Relaxed crystal structures

Ba2LaNbO6 (Fm-3m), relaxed in r2SCAN:
{"group": "Fm-3m", "cell": {"a": 8.697}, "sites": [["Ba", "8c", 0.25, 0.25, 0.25], ["La", "4a", 0, 0, 0], ["Nb", "4b", 0.5, 0.5, 0.5], ["O", "24e", 0.2709, 0, 0]]}

Ba2YPaO6 (Fm-3m), relaxed in HSE06:
{"group": "Fm-3m", "cell": {"a": 8.777}, "sites": [["Ba", "8c", 0.25, 0.25, 0.25], ["Y", "4a", 0, 0, 0], ["Pa", "4b", 0.5, 0.5, 0.5], ["O", "24e", 0.2542, 0, 0]]}

Ba2PbThO6 (Fm-3m), relaxed in r2SCAN:
{"group": "Fm-3m", "cell": {"a": 8.845}, "sites": [["Ba", "8c", 0.25, 0.25, 0.25], ["Th", "4a", 0, 0, 0], ["Pb", "4b", 0.5, 0.5, 0.5], ["O", "24e", 0.2559, 0, 0]]}

Ba3TeO6 (Fm-3m), relaxed in r2SCAN:
{"group": "Fm-3m", "cell": {"a": 8.836}, "sites": [["Ba", "8c", 0.25, 0.25, 0.25], ["Ba", "4a", 0, 0, 0], ["Te", "4b", 0.5, 0.5, 0.5], ["O", "24e", 0.2819, 0, 0]]}

Ra2BaTeO6 (Fm-3m), relaxed in r2SCAN:
{"group": "Fm-3m", "cell": {"a": 8.908}, "sites": [["Ra", "8c", 0.25, 0.25, 0.25], ["Ba", "4a", 0, 0, 0], ["Te", "4b", 0.5, 0.5, 0.5], ["O", "24e", 0.2828, 0, 0]]}

Ra2BaTeO6 (C2/m), relaxed in r2SCAN:
{"group": "I2/m", "cell": {"a": 6.363, "b": 6.242, "c": 8.879, "beta": 90.91}, "sites": [["Ra", "4i", 0.5045, 0, 0.2468], ["Ba", "2a", 0, 0, 0], ["Te", "2c", 0, 0, 0.5], ["O", "4i", 0.0603, 0, 0.2863], ["O", "8j", 0.2883, 0.2802, -0.0335]]}

Ra2BaPoO6 (Fm-3m), relaxed in r2SCAN:
{"group": "Fm-3m", "cell": {"a": 9.086}, "sites": [["Ra", "8c", 0.25, 0.25, 0.25], ["Ba", "4a", 0, 0, 0], ["Po", "4b", 0.5, 0.5, 0.5], ["O", "24e", 0.2753, 0, 0]]}

Ra2BaPoO6 (C2/m), relaxed in r2SCAN:
{"group": "I2/m", "cell": {"a": 6.493, "b": 6.351, "c": 9.047, "beta": 91.55}, "sites": [["Ra", "4i", 0.5088, 0, 0.2457], ["Ba", "2a", 0, 0, 0], ["Po", "2c", 0, 0, 0.5], ["O", "4i", 0.0788, 0, 0.2814], ["O", "8j", 0.2829, 0.2719, -0.0456]]}

Cs2BaOsO6 (Fm-3m), relaxed in r2SCAN:
{"group": "Fm-3m", "cell": {"a": 9.009}, "sites": [["Cs", "8c", 0.25, 0.25, 0.25], ["Ba", "4a", 0, 0, 0], ["Os", "4b", 0.5, 0.5, 0.5], ["O", "24e", 0.2943, 0, 0]]}
